Relaxed structures: Mg2Y3Au3Zn

Films of Mg2Y3Au3Zn with (010) faces were cut to different thicknesses. Each has the bulk's composition, and bare surfaces. Indices refer to the conventional cell of the ordered crystal (Amm2). On the hexagonal axes of the simpler crystal in which Mg and Zn aren't told apart, (010) is of the type {10-10}. The in-plane lattice was held at the bulk's, and all atoms relaxed.

Mg2Y3Au3Zn (Amm2), relaxed in PBEsol:
{"group": "Amm2", "cell": {"a": 3.963, "b": 13.002, "c": 7.451}, "sites": [["Au", "2a", 0, 0, 0.5646], ["Au", "4e", 0.5, 0.1685, 0.0671], ["Mg", "4e", 0.5, 0.1221, 0.6952], ["Y", "2a", 0, 0, 0.9981], ["Y", "4d", 0, 0.1987, 0.3608], ["Zn", "2b", 0.5, 0, 0.3166]]}

The (010) surface of Mg2Y3Au3Zn (Amm2), 6.5 Å film, relaxed in r2SCAN:
9
Lattice="7.5116 0 0 0 4.0047 0 0 0 18.1658" pbc="T T F"
Y 1.163 0 6.682
Au 3.246 2.002 7.054
Mg 5.974 2.002 7.358
Y 3.838 0 9.083
Au 6.968 0 9.083
Zn 1.286 2.002 9.083
Mg 5.974 2.002 10.808
Au 3.246 2.002 11.112
Y 1.163 0 11.484

The (010) surface of Mg2Y3Au3Zn (Amm2), 6.5 Å film, relaxed in PBEsol:
9
Lattice="7.4492 0 0 0 3.965 0 0 0 18.1658" pbc="T T F"
Y 1.158 0 6.698
Au 3.213 1.983 7.059
Mg 5.918 1.983 7.355
Y 3.789 0 9.083
Au 6.923 0 9.083
Zn 1.297 1.983 9.083
Mg 5.918 1.983 10.811
Au 3.213 1.983 11.107
Y 1.158 0 11.468

The (010) surface of Mg2Y3Au3Zn (Amm2), 13.0 Å film, relaxed in r2SCAN:
18
Lattice="7.5116 0 0 0 4.0047 0 0 0 24.6657" pbc="T T F"
Y 1.19 0 6.63
Au 3.233 2.002 7.071
Mg 5.949 2.002 7.323
Au 7.006 0 8.974
Y 3.792 0 9.126
Zn 1.337 2.002 9.162
Mg 6.052 2.002 10.622
Au 3.263 2.002 11.293
Y 1.038 0 11.654
Y 4.794 0 13.012
Au 7.018 2.002 13.372
Mg 2.296 2.002 14.043
Y 0.036 0 15.54
Zn 5.092 2.002 15.504
Au 3.251 0 15.692
Mg 2.194 2.002 17.342
Au 6.989 2.002 17.595
Y 4.946 0 18.035

The (010) surface of Mg2Y3Au3Zn (Amm2), 13.0 Å film, relaxed in PBEsol:
18
Lattice="7.4492 0 0 0 3.965 0 0 0 24.6657" pbc="T T F"
Y 1.188 0 6.674
Au 3.204 1.983 7.102
Mg 5.9 1.983 7.336
Au 6.955 0 8.999
Y 3.754 0 9.146
Zn 1.342 1.983 9.187
Mg 5.995 1.983 10.648
Au 3.225 1.983 11.296
Y 1.024 0 11.657
Y 4.748 0 13.008
Au 6.95 1.983 13.37
Mg 2.27 1.983 14.018
Y 0.029 0 15.52
Zn 5.067 1.983 15.479
Au 3.23 0 15.667
Mg 2.175 1.983 17.33
Au 6.929 1.983 17.564
Y 4.913 0 17.992

The (010) surface of Mg2Y3Au3Zn (Amm2), 19.5 Å film, relaxed in r2SCAN:
27
Lattice="7.5116 0 0 0 4.0047 0 0 0 31.1656" pbc="T T F"
Y 1.186 0 6.617
Au 3.233 2.002 7.058
Mg 5.949 2.002 7.308
Au 7.001 0 8.954
Y 3.794 0 9.109
Zn 1.332 2.002 9.146
Mg 6.057 2.002 10.608
Au 3.27 2.002 11.272
Y 1.043 0 11.649
Y 4.802 0 12.996
Au 7.01 2.002 13.375
Mg 2.291 2.002 14
Y 0.021 0 15.583
Au 3.257 0 15.583
Zn 5.117 2.002 15.583
Mg 2.291 2.002 17.165
Au 7.01 2.002 17.791
Y 4.802 0 18.17
Y 1.043 0 19.516
Au 3.27 2.002 19.893
Mg 6.057 2.002 20.558
Zn 1.332 2.002 22.02
Y 3.794 0 22.057
Au 7.001 0 22.211
Mg 5.949 2.002 23.858
Au 3.233 2.002 24.108
Y 1.186 0 24.548

The (010) surface of Mg2Y3Au3Zn (Amm2), 19.5 Å film, relaxed in PBEsol:
27
Lattice="7.4492 0 0 0 3.965 0 0 0 31.1656" pbc="T T F"
Y 1.185 0 6.687
Au 3.203 1.983 7.11
Mg 5.899 1.983 7.341
Au 6.948 0 9.003
Y 3.753 0 9.152
Zn 1.338 1.983 9.194
Mg 5.999 1.983 10.657
Au 3.231 1.983 11.297
Y 1.028 0 11.674
Y 4.761 0 13.015
Au 6.948 1.983 13.398
Mg 2.268 1.983 13.998
Y 0.023 0 15.583
Au 3.246 0 15.583
Zn 5.093 1.983 15.583
Mg 2.268 1.983 17.168
Au 6.948 1.983 17.768
Y 4.761 0 18.15
Y 1.028 0 19.491
Au 3.231 1.983 19.869
Mg 5.999 1.983 20.509
Y 3.753 0 22.013
Zn 1.338 1.983 21.971
Au 6.948 0 22.163
Mg 5.899 1.983 23.824
Au 3.203 1.983 24.056
Y 1.185 0 24.479
